Relaxed structures from a DFT study of these cases:
- an O vacancy with added NH near the interface of amorphous Al2O3 on amorphous InGaZnO4
- an O vacancy near the interface of amorphous Al2O3 on amorphous InGaZnO4

They can include metastable forms and reference structures, such as a clean host or a free molecule. Learned potentials proposed many of the starting structures, and made any amorphous part.

A periodic cell (Al52Ga20HIn20NO157Zn20, charge +3, net moment 1 μB), relaxed in r2SCAN:
271
Lattice="11 0 0 0 11 0 0 0 25.6374" pbc="T T T"
O 0.258 9.903 0.248
Ga 8.291 3.707 0.28
O 7.543 9.464 0.306
O 5.549 7.143 0.386
In 2.564 3.941 0.466
Zn 6.899 0.251 0.67
Zn 3.544 0.527 0.664
Ga 5.674 5.31 1.007
O 8.906 5.313 1.026
In 10.907 6.124 1.128
In 3.528 7.497 1.1
O 1.368 7.703 1.127
In 9.405 9.081 1.071
O 5.904 3.281 1.159
O 3.825 5.361 1.358
O 3.126 2.211 1.63
O 9.108 2.646 1.594
Zn 0.005 2.894 1.627
O 3.328 9.816 1.615
O 0.44 0.969 1.745
Zn 1.452 9.643 1.831
O 0.902 4.497 2.182
O 5.815 0.306 2.371
Ga 5.771 2.146 2.537
O 9.636 7.513 2.541
O 8.8 10.595 2.492
O 6.389 5.657 2.791
Zn 8.423 5.796 2.881
Ga 10.375 0.319 3.07
O 4.335 7.729 3.08
Ga 2.847 2.039 3.418
Zn 8.85 2.898 3.474
O 0.388 9.73 3.496
In 4.283 9.918 3.488
O 1.076 6.757 3.743
O 7.141 2.143 3.788
O 4.591 2.74 3.867
Zn 4.968 4.76 3.864
Ga 1.342 4.912 3.954
Ga 10.721 7.981 3.977
In 7.381 10.958 4.11
O 2.933 0.406 4.217
O 9.348 4.581 4.212
Zn 2.897 7.162 4.271
In 6.064 7.377 4.294
O 1.663 3.045 4.355
O 10.109 1.477 4.481
O 6.012 9.448 4.531
O 3.218 5.233 4.575
O 7.934 6.95 5.046
Zn 1.599 10.194 4.995
O 2.983 8.87 5.143
Ga 5.762 2.499 5.424
O 6.171 4.317 5.459
O 8.701 10.077 5.541
Zn 0.127 2.963 5.616
O 10.664 8.163 5.79
O 6.672 1.01 5.929
O 0.842 4.911 5.891
In 8.307 5.027 5.923
O 5.113 6.88 6.146
In 2.792 4.037 6.325
In 9.797 0.549 6.454
O 4.189 2.369 6.582
In 8.675 8.251 6.631
Zn 0.296 6.545 6.707
O 0.873 10.763 6.724
In 3.895 8.313 6.931
Zn 2.743 0.919 7.029
O 9.755 2.627 7.022
O 1.525 2.521 7.139
Zn 5.713 5.386 7.248
O 9.409 6.306 7.389
O 4.257 10.401 7.351
In 6.409 10.807 7.536
O 1.771 7.67 7.606
O 7.42 4.409 7.738
Ga 0.843 9.283 7.85
O 7.069 8.855 7.928
O 4.03 4.549 8.017
O 8.449 0.42 8.115
In 8.058 2.531 8.451
Ga 4.413 2.6 8.505
O 10.151 9.072 8.605
O 6.066 1.749 8.661
In 0.232 3.04 8.729
Zn 8.513 5.504 8.994
O 3.283 1.132 9.08
O 4.199 8.302 9.052
Ga 3.903 10.228 9.238
O 1.978 9.748 9.343
O 5.962 6.032 9.35
O 10.91 1.165 9.599
O 9.402 3.796 9.6
Zn 2.291 7.639 9.576
In 6.28 8.075 9.699
Ga 4.417 5.183 9.804
O 1.712 3.911 9.911
In 9.343 10.906 9.942
Zn 1.603 0.499 10.083
Ga 10.053 7.944 10.111
O 8.411 7.077 10.19
O 5.529 10.315 10.233
O 4.472 3.376 10.287
O 0.566 6.976 10.379
Zn 6.098 1.273 10.596
O 8.039 1.47 10.581
O 3.31 6.348 10.757
Ga 2.853 2.953 11.137
O 9.847 9.407 11.297
In 1.133 5.301 11.486
In 9.175 2.848 11.606
O 2.142 1.358 11.698
O 5.977 7.791 11.942
O 3.418 9.271 11.935
Zn 7.878 6.396 11.978
Ga 4.151 7.507 11.963
O 10.956 3.649 12.114
O 5.157 1.403 12.26
Zn 4.925 10.487 12.312
O 8.245 4.606 12.384
O 2.66 4.175 12.464
O 10.065 1.186 12.845
O 5.48 5.06 12.764
Ga 0.91 1.269 13.066
Ga 9.831 9.032 13.114
O 8.349 7.861 13.206
Ga 2.202 9.082 13.327
O 0.526 8.219 13.444
O 3.308 7.139 13.525
O 0.589 5.585 13.626
Ga 5.803 2.35 13.663
Zn 3.595 5.14 13.701
Ga 6.65 8.352 13.727
Al 0.108 3.943 13.848
O 7.659 2.403 13.876
N 5.672 4.302 13.868
O 6.142 10.121 13.891
O 1.449 10.707 13.892
Al 8.066 4.161 14.067
O 1.111 2.603 14.319
O 9.521 9.998 14.614
Al 0.57 6.923 14.7
In 9.241 1.134 14.815
O 9.635 3.777 14.831
O 7.618 5.596 15.001
O 3.056 9.157 15.038
H 3.052 1.27 15.182
O 5.722 7.524 15.159
O 5.211 1.506 15.283
Al 3.627 7.484 15.417
Al 6.117 10.943 15.5
Al 5.873 5.549 15.593
O 4.084 5.703 15.553
O 1.937 6.742 15.748
O 10.162 7.241 15.682
Al 1.907 10.346 15.66
O 2.434 1.028 15.885
O 3.091 3.426 15.93
O 7.728 0.343 16.117
Al 1.41 2.548 16.118
Al 9.793 8.992 16.07
Al 8.582 6.527 16.217
Al 2.46 5.082 16.293
O 8.134 8.318 16.343
O 10.629 1.84 16.414
O 0.749 4.261 16.439
O 0.446 9.672 16.411
Al 4.598 2.731 16.523
O 5.839 4.002 16.649
O 5.483 9.765 16.643
Al 9.915 3.553 16.706
Al 6.439 8.201 16.876
O 8.163 2.741 17.178
O 8.981 5.075 17.188
O 6.756 6.339 17.258
O 3.955 7.747 17.318
Al 7.342 4.252 17.567
O 2.689 10.303 17.553
Al 7.871 1.093 17.737
Al 4.189 9.433 17.808
O 4.271 1.853 18.003
O 1.581 2.429 18.037
O 2.613 5.265 18.027
Al 0.974 9.552 18.13
Al 2.651 1.027 18.436
O 10.35 3.444 18.541
Al 2.876 6.932 18.517
O 6.479 0.497 18.628
Al 1.133 4.304 18.58
O 1.449 7.945 18.625
O 6.645 8.454 18.648
O 10.211 9.05 18.574
O 9.329 0.726 18.682
Al 10.877 1.731 18.697
O 0.889 0.166 18.891
O 0.097 5.726 18.875
Al 7.179 6.782 19.091
Al 9.442 5.01 19.216
O 7.495 4.636 19.278
O 8.917 6.809 19.253
Al 10.691 7.398 19.276
O 4.508 9.546 19.529
Al 5.15 1.411 19.553
Al 9.451 10.244 19.654
Al 6.314 9.88 19.797
O 3.348 0.858 20.069
O 3.569 6.726 20.128
O 1.845 4.193 20.323
O 6.04 6.289 20.348
O 6.009 2.756 20.448
O 0.417 1.876 20.476
O 7.962 10.057 20.459
Al 6.223 4.538 20.74
Al 0.909 0.163 20.788
O 1.95 9.707 20.82
O 5.676 0.319 20.943
O 9.746 4.711 20.948
O 0.054 7.446 21.011
Al 3.687 10.263 21.025
Al 2.928 5.388 21.076
O 10.359 10.381 21.12
Al 4.979 7.432 21.232
Al 1.26 2.985 21.483
O 6.195 8.742 21.458
O 4.372 4.494 21.64
Al 6.65 1.639 21.796
Al 0.031 5.766 21.825
Al 1.605 8.15 21.77
O 3.594 8.465 22.002
O 1.823 6.278 22.143
Al 7.591 9.608 22.125
O 8.282 2.339 22.235
O 7.18 4.812 22.288
Al 8.873 4.179 22.411
O 2.628 2.433 22.525
O 0.966 0.412 22.579
O 0.414 3.982 22.634
O 3.856 10.948 22.783
Al 4.126 3.272 22.884
Al 10.56 10.208 22.908
O 5.093 6.714 23.037
O 9.035 9.054 23.014
O 7.1 0.123 23.052
O 5.578 2.264 23.122
O 9.763 5.917 23.112
Al 2.441 0.829 23.321
O 0.728 8.817 23.285
Al 6.52 5.809 23.6
Al 4.129 8.113 23.639
Al 5.381 10.984 23.705
Al 8.654 1.651 23.846
Al 9.251 7.439 23.773
O 9.974 0.507 24.219
O 9.305 3.515 24.207
O 7.53 7.177 24.167
O 5.388 9.244 24.239
Al 0.083 3.923 24.33
O 4.058 3.498 24.646
O 2.827 8.043 24.769
O 2.133 0.509 24.984
Al 5.713 2.7 25.008
O 6.564 4.638 24.979
Al 1.023 8.38 25.015
O 7.488 1.986 25.176
O 0.986 5.146 25.203
O 10.232 7.653 25.246
Al 6.551 8.277 25.168
O 5.204 0.857 25.268
O 0.603 2.574 25.343
Al 0.428 0.739 25.502

A periodic cell (Al52Ga20HIn20NO157Zn20, charge +4), relaxed in r2SCAN:
271
Lattice="11 0 0 0 11 0 0 0 25.6374" pbc="T T T"
Ga 8.293 3.714 0.289
O 7.542 9.471 0.314
O 0.259 9.913 0.256
O 5.542 7.143 0.38
In 2.572 3.949 0.479
Zn 6.915 0.264 0.685
Zn 3.552 0.527 0.674
Ga 5.679 5.316 1.007
O 8.913 5.318 1.033
In 10.91 6.134 1.139
In 3.529 7.501 1.11
O 1.372 7.712 1.142
In 9.406 9.091 1.071
O 5.907 3.292 1.158
O 3.833 5.362 1.387
O 3.146 2.213 1.641
O 9.115 2.646 1.594
Zn 0.008 2.906 1.636
O 3.32 9.828 1.635
O 0.453 0.981 1.756
Zn 1.445 9.65 1.841
O 0.906 4.506 2.188
O 5.8 0.311 2.378
Ga 5.732 2.153 2.526
O 9.627 7.528 2.544
O 8.784 10.619 2.479
O 6.39 5.676 2.787
Zn 8.419 5.814 2.881
Ga 10.36 0.34 3.059
O 4.333 7.744 3.087
Ga 2.835 2.044 3.424
Zn 8.825 2.914 3.462
O 0.363 9.745 3.497
In 4.269 9.931 3.506
O 7.116 2.161 3.769
Zn 4.942 4.783 3.832
O 1.053 6.767 3.759
O 4.574 2.761 3.869
Ga 1.325 4.923 3.959
Ga 10.703 7.997 3.984
In 7.365 10.978 4.093
O 9.349 4.584 4.21
O 2.933 0.429 4.262
Zn 2.88 7.172 4.258
In 6.063 7.397 4.285
O 1.652 3.052 4.358
O 10.087 1.488 4.476
O 3.201 5.246 4.575
O 5.997 9.473 4.563
O 7.937 6.96 5.023
Zn 1.575 10.206 4.984
O 2.956 8.879 5.136
Ga 5.769 2.524 5.401
O 6.163 4.343 5.434
O 8.665 10.082 5.537
Zn 0.104 2.968 5.601
O 10.655 8.185 5.803
O 6.716 1.064 5.933
O 0.822 4.906 5.895
In 8.291 5.035 5.906
O 5.117 6.897 6.135
In 2.777 4.026 6.303
In 9.776 0.552 6.433
O 4.196 2.366 6.571
In 8.656 8.252 6.614
Zn 0.278 6.544 6.692
O 0.85 10.775 6.715
In 3.875 8.308 6.911
Zn 2.747 0.915 6.979
O 9.749 2.627 7.026
O 1.523 2.51 7.131
Zn 5.697 5.384 7.209
O 4.264 10.396 7.331
O 9.387 6.314 7.379
In 6.415 10.792 7.47
O 1.754 7.666 7.591
O 7.397 4.404 7.721
Ga 0.824 9.279 7.811
O 7.062 8.854 7.917
O 4.019 4.554 7.98
O 8.442 0.423 8.108
In 8.035 2.529 8.43
Ga 4.407 2.58 8.483
O 10.142 9.096 8.604
O 6.053 1.718 8.662
In 0.211 3.046 8.698
Zn 8.481 5.511 8.969
O 4.172 8.292 9.035
O 3.278 1.115 9.07
Ga 3.894 10.223 9.209
O 5.943 6.032 9.339
O 1.963 9.751 9.317
O 9.377 3.812 9.586
Zn 2.264 7.654 9.555
O 10.886 1.219 9.676
Ga 4.378 5.191 9.745
In 6.255 8.069 9.675
O 1.684 3.929 9.885
In 9.339 10.91 9.922
Zn 1.587 0.501 10.05
Ga 10.045 7.958 10.091
O 4.417 3.378 10.247
O 8.398 7.094 10.169
O 5.516 10.245 10.245
O 0.552 6.993 10.377
Zn 6.112 1.214 10.567
O 8.041 1.472 10.592
O 3.28 6.341 10.737
Ga 2.8 2.949 11.098
O 9.818 9.408 11.298
In 1.148 5.319 11.463
In 9.202 2.87 11.56
O 2.123 1.35 11.689
Ga 4.113 7.492 11.947
O 3.378 9.238 11.94
Zn 7.951 6.437 11.953
O 5.956 7.708 12.001
O 10.991 3.635 12.099
O 5.838 4.347 12.125
O 5.186 1.294 12.236
Zn 4.937 10.4 12.284
O 2.683 4.181 12.44
O 8.341 4.665 12.43
O 10.034 1.236 12.887
Ga 0.89 1.303 13.056
Ga 9.816 9.03 13.106
N 5.312 4.081 13.198
O 8.341 7.851 13.248
Ga 2.154 9.157 13.313
O 0.529 8.229 13.435
O 3.421 7.045 13.55
O 0.608 5.599 13.584
Ga 5.822 2.198 13.655
Zn 3.663 5.091 13.723
Al 0.142 3.956 13.826
Ga 6.626 8.328 13.752
O 7.617 2.486 13.942
O 6.128 10.102 13.916
O 1.417 10.746 13.915
Al 8.145 4.184 14.093
O 1.141 2.625 14.316
O 9.532 9.99 14.612
Al 0.587 6.918 14.675
In 9.246 1.119 14.846
O 9.686 3.844 14.845
O 7.43 5.528 14.997
O 3.029 9.144 15.006
H 3.016 1.28 15.141
O 5.222 1.503 15.308
O 5.725 7.578 15.252
Al 3.634 7.482 15.407
Al 6.108 10.93 15.523
O 4.129 5.69 15.597
O 10.149 7.202 15.632
O 1.954 6.72 15.722
Al 1.911 10.346 15.683
O 2.449 1.032 15.883
O 3.111 3.434 15.917
Al 5.853 5.719 15.917
Al 9.814 8.965 16.047
O 7.729 0.308 16.123
Al 1.419 2.547 16.118
Al 8.563 6.506 16.175
Al 2.466 5.08 16.308
O 8.16 8.302 16.339
O 10.638 1.848 16.387
O 0.449 9.646 16.42
Al 4.602 2.738 16.547
O 0.765 4.261 16.456
Al 9.946 3.562 16.709
O 5.845 4.028 16.704
O 5.473 9.795 16.692
Al 6.489 8.294 16.928
O 8.932 5.058 17.146
O 8.188 2.685 17.156
O 6.75 6.421 17.33
O 3.938 7.752 17.326
O 2.68 10.305 17.547
Al 7.378 4.15 17.616
Al 7.885 1.055 17.751
Al 4.17 9.43 17.837
O 4.269 1.859 18.017
O 1.58 2.428 18.038
O 2.623 5.267 18.037
Al 0.964 9.547 18.151
Al 2.646 1.028 18.453
O 10.341 3.442 18.541
Al 2.878 6.932 18.539
O 6.483 0.511 18.646
Al 1.141 4.307 18.593
O 1.45 7.939 18.632
O 10.214 9.043 18.607
O 9.347 0.712 18.688
Al 10.881 1.733 18.731
O 6.709 8.515 18.685
O 0.897 0.169 18.902
O 0.087 5.721 18.859
Al 7.202 6.836 19.135
O 7.527 4.595 19.299
Al 9.446 5.003 19.261
O 8.929 6.797 19.286
Al 10.702 7.39 19.297
O 4.516 9.542 19.546
Al 5.145 1.419 19.573
Al 9.457 10.24 19.684
Al 6.32 9.909 19.838
O 3.348 0.855 20.078
O 3.581 6.728 20.14
O 1.847 4.204 20.334
O 6.052 6.29 20.345
O 0.429 1.881 20.49
O 6.01 2.755 20.461
O 7.968 10.108 20.5
Al 0.925 0.163 20.805
Al 6.228 4.536 20.757
O 1.959 9.703 20.827
O 5.666 0.323 20.958
O 9.774 4.7 20.975
O 0.074 7.43 21.026
Al 3.694 10.261 21.048
Al 2.939 5.393 21.094
O 10.378 10.379 21.137
Al 4.992 7.433 21.248
Al 1.272 2.991 21.5
O 6.218 8.739 21.462
O 4.386 4.499 21.645
Al 6.655 1.638 21.817
Al 1.616 8.152 21.79
Al 0.054 5.762 21.862
O 3.61 8.472 22.014
O 8.286 2.344 22.249
O 1.846 6.284 22.169
Al 7.599 9.616 22.155
O 7.191 4.823 22.294
Al 8.877 4.183 22.43
O 2.645 2.437 22.529
O 0.98 0.42 22.59
O 0.446 3.995 22.656
O 3.863 10.953 22.799
Al 4.135 3.283 22.897
Al 10.573 10.216 22.927
O 5.102 6.715 23.039
O 9.047 9.061 23.031
O 7.092 0.126 23.067
O 5.587 2.28 23.134
O 9.77 5.919 23.129
Al 2.452 0.839 23.336
O 0.739 8.823 23.297
Al 6.53 5.817 23.61
Al 4.135 8.109 23.654
Al 5.383 10.981 23.728
Al 9.258 7.444 23.788
Al 8.671 1.667 23.863
O 9.986 0.518 24.229
O 9.319 3.519 24.215
O 7.536 7.186 24.175
O 5.392 9.243 24.248
Al 0.095 3.934 24.348
O 4.065 3.512 24.657
O 2.83 8.045 24.78
O 2.141 0.515 24.997
Al 5.72 2.706 25.013
O 6.577 4.645 24.984
Al 1.029 8.386 25.028
O 7.496 1.994 25.184
O 0.996 5.16 25.217
Al 6.554 8.281 25.18
O 5.21 0.865 25.281
O 10.24 7.66 25.257
O 0.618 2.584 25.356
Al 0.438 0.749 25.514

A periodic cell (Al52Ga20HIn20NO157Zn20, charge +2), relaxed in r2SCAN:
271
Lattice="11 0 0 0 11 0 0 0 25.6374" pbc="T T T"
O 0.263 9.902 0.247
Ga 8.29 3.709 0.281
O 7.546 9.464 0.299
O 5.558 7.141 0.397
In 2.557 3.933 0.464
Zn 6.897 0.248 0.673
Zn 3.545 0.528 0.664
Ga 5.668 5.303 1.016
O 8.9 5.315 1.033
In 10.905 6.122 1.133
In 3.528 7.493 1.095
O 1.367 7.7 1.122
In 9.407 9.08 1.073
O 5.897 3.274 1.165
O 3.817 5.36 1.339
O 3.114 2.208 1.63
O 9.097 2.65 1.602
Zn 10.995 2.887 1.63
O 3.331 9.809 1.604
O 0.427 0.964 1.743
Zn 1.454 9.639 1.834
O 0.895 4.488 2.183
O 5.814 0.304 2.366
O 9.633 7.508 2.542
O 8.8 10.591 2.491
Ga 5.785 2.141 2.55
O 6.38 5.637 2.803
Zn 8.418 5.787 2.897
Ga 10.375 0.308 3.08
O 4.325 7.714 3.077
Ga 2.844 2.031 3.421
Zn 8.853 2.886 3.489
O 0.39 9.72 3.498
In 4.278 9.902 3.484
O 1.073 6.746 3.732
O 7.147 2.124 3.808
O 4.591 2.72 3.876
Zn 4.977 4.738 3.9
Ga 1.336 4.9 3.957
Ga 10.72 7.971 3.98
In 7.379 10.941 4.124
O 2.916 0.385 4.189
O 9.335 4.574 4.225
Zn 2.893 7.146 4.274
In 6.051 7.356 4.305
O 1.655 3.031 4.359
O 10.11 1.471 4.484
O 6.016 9.423 4.499
O 3.213 5.215 4.572
Zn 1.598 10.182 5.012
O 7.92 6.929 5.061
O 2.98 8.855 5.142
Ga 5.743 2.469 5.453
O 6.166 4.286 5.489
O 8.724 10.066 5.525
Zn 0.12 2.957 5.633
O 10.651 8.139 5.788
O 6.62 0.954 5.933
O 0.837 4.907 5.888
In 8.306 5.01 5.951
O 5.082 6.856 6.145
In 2.782 4.03 6.333
In 9.784 0.546 6.469
O 4.166 2.358 6.595
In 8.668 8.246 6.641
Zn 0.284 6.533 6.727
O 0.853 10.745 6.731
In 3.876 8.3 6.945
O 9.734 2.625 7.021
Zn 2.719 0.911 7.066
O 1.505 2.52 7.15
Zn 5.707 5.387 7.283
O 4.215 10.394 7.349
O 9.404 6.293 7.406
O 1.748 7.668 7.614
In 6.373 10.812 7.6
O 7.42 4.41 7.77
O 7.04 8.841 7.9
Ga 0.808 9.277 7.878
O 4.004 4.54 8.022
O 8.433 0.406 8.122
In 8.066 2.528 8.48
Ga 4.396 2.607 8.526
O 10.114 9.03 8.618
O 6.06 1.777 8.661
In 0.239 3.034 8.766
Zn 8.524 5.489 9.034
O 3.271 1.13 9.088
O 4.179 8.301 9.059
Ga 3.877 10.215 9.243
O 5.909 6.038 9.329
O 1.95 9.74 9.357
O 10.92 1.119 9.547
O 9.418 3.778 9.618
Zn 2.236 7.631 9.589
In 6.282 8.072 9.695
Ga 4.375 5.193 9.816
O 1.72 3.917 9.934
In 9.342 10.889 9.954
Zn 1.604 0.494 10.119
Ga 9.982 7.892 10.145
O 5.546 10.341 10.149
O 8.332 7.038 10.228
O 4.467 3.391 10.301
O 0.515 6.939 10.387
Zn 6.104 1.266 10.598
O 8.045 1.464 10.57
O 3.268 6.367 10.751
Ga 2.856 2.969 11.175
O 9.816 9.38 11.297
In 1.124 5.291 11.542
O 2.158 1.362 11.713
In 9.179 2.815 11.656
Ga 4.123 7.537 11.941
O 5.92 7.925 11.897
O 3.387 9.314 11.91
Zn 7.573 6.263 12.037
O 0.019 3.559 12.124
O 5.132 1.416 12.237
Zn 4.895 10.503 12.329
O 8.405 4.596 12.417
O 2.717 4.214 12.488
O 5.745 5.357 12.729
O 10.082 1.131 12.819
Ga 0.914 1.277 13.071
Ga 9.785 8.98 13.113
O 8.3 7.829 13.175
Ga 2.196 9.072 13.33
O 0.513 8.213 13.439
O 3.293 7.17 13.503
Ga 5.819 2.402 13.605
Zn 3.891 5.104 13.593
O 0.494 5.566 13.628
Ga 6.637 8.373 13.71
O 7.683 2.31 13.785
Al 0.033 3.92 13.863
N 5.894 4.326 13.856
O 6.129 10.142 13.885
O 1.463 10.712 13.895
Al 7.941 4.142 14.051
O 1.071 2.598 14.342
O 9.513 9.989 14.599
Al 0.567 6.911 14.689
In 9.239 1.139 14.792
O 9.562 3.695 14.848
O 7.683 5.627 15.036
O 3.063 9.161 15.042
H 3.08 1.278 15.219
O 5.222 1.542 15.248
O 5.74 7.543 15.158
Al 3.638 7.476 15.384
Al 5.908 5.54 15.516
O 4.115 5.71 15.512
Al 6.121 10.974 15.486
O 1.948 6.737 15.719
O 10.187 7.26 15.701
Al 1.914 10.352 15.652
O 2.437 1.033 15.899
O 3.097 3.421 15.922
O 7.731 0.367 16.117
Al 1.413 2.558 16.123
Al 9.805 9.006 16.058
Al 2.491 5.084 16.24
Al 8.612 6.545 16.238
O 0.746 4.266 16.434
O 8.158 8.336 16.369
O 0.45 9.693 16.413
O 10.636 1.83 16.465
Al 4.619 2.756 16.499
O 5.852 4.027 16.638
O 5.498 9.787 16.638
Al 9.897 3.545 16.708
Al 6.452 8.207 16.867
O 8.153 2.767 17.203
O 9.01 5.091 17.215
O 6.788 6.351 17.284
O 3.968 7.751 17.304
Al 7.343 4.303 17.561
O 2.702 10.305 17.556
Al 7.876 1.112 17.735
Al 4.202 9.434 17.795
O 4.295 1.865 17.981
O 1.601 2.444 18.037
O 2.623 5.272 17.988
Al 0.986 9.56 18.126
Al 2.669 1.039 18.411
O 10.363 3.453 18.544
Al 1.142 4.315 18.544
Al 2.886 6.932 18.492
O 6.491 0.506 18.636
O 1.464 7.953 18.622
O 6.651 8.472 18.648
O 10.23 9.06 18.589
O 9.329 0.733 18.686
Al 10.885 1.735 18.658
O 0.899 0.175 18.884
O 0.115 5.738 18.886
Al 7.193 6.803 19.091
Al 9.457 5.017 19.207
O 7.503 4.646 19.286
O 8.932 6.822 19.27
Al 10.704 7.408 19.278
Al 5.159 1.426 19.539
O 4.515 9.553 19.524
Al 9.454 10.253 19.651
Al 6.321 9.896 19.787
O 3.365 0.874 20.049
O 3.579 6.729 20.111
O 1.856 4.202 20.307
O 6.012 2.766 20.449
O 6.055 6.306 20.353
O 0.42 1.883 20.465
O 7.966 10.062 20.461
Al 6.241 4.551 20.729
Al 0.907 0.176 20.778
O 1.958 9.726 20.823
O 5.677 0.33 20.942
O 9.753 4.718 20.946
O 0.064 7.459 21.015
Al 3.696 10.284 21.009
Al 2.935 5.394 21.061
O 10.361 10.388 21.12
Al 4.981 7.442 21.221
Al 1.265 2.995 21.462
O 6.192 8.754 21.466
O 4.377 4.504 21.639
Al 6.648 1.649 21.792
Al 0.039 5.774 21.816
Al 1.616 8.159 21.764
O 3.593 8.463 21.997
O 1.832 6.281 22.135
Al 7.594 9.614 22.123
O 8.283 2.342 22.234
O 7.187 4.815 22.29
Al 8.88 4.182 22.405
O 2.633 2.436 22.512
O 0.964 0.42 22.577
O 0.422 3.983 22.629
O 3.858 10.952 22.779
Al 4.128 3.278 22.877
Al 10.566 10.212 22.903
O 5.098 6.718 23.04
O 9.037 9.056 23.013
O 7.103 0.127 23.055
O 5.581 2.272 23.122
O 9.774 5.922 23.11
Al 2.442 0.835 23.314
O 0.734 8.823 23.285
Al 6.521 5.808 23.6
Al 4.13 8.113 23.633
Al 5.383 10.982 23.701
Al 8.65 1.648 23.844
Al 9.254 7.441 23.77
O 9.973 0.508 24.22
O 9.306 3.519 24.205
O 7.534 7.174 24.168
O 5.387 9.243 24.243
Al 0.084 3.924 24.323
O 4.054 3.493 24.643
O 2.828 8.04 24.765
O 2.135 0.516 24.98
Al 5.71 2.698 25.008
O 6.559 4.636 24.983
Al 1.024 8.38 25.014
O 7.488 1.988 25.176
O 0.981 5.146 25.205
O 10.231 7.654 25.246
Al 6.551 8.274 25.168
O 5.204 0.856 25.264
O 0.6 2.575 25.343
Al 0.428 0.738 25.5
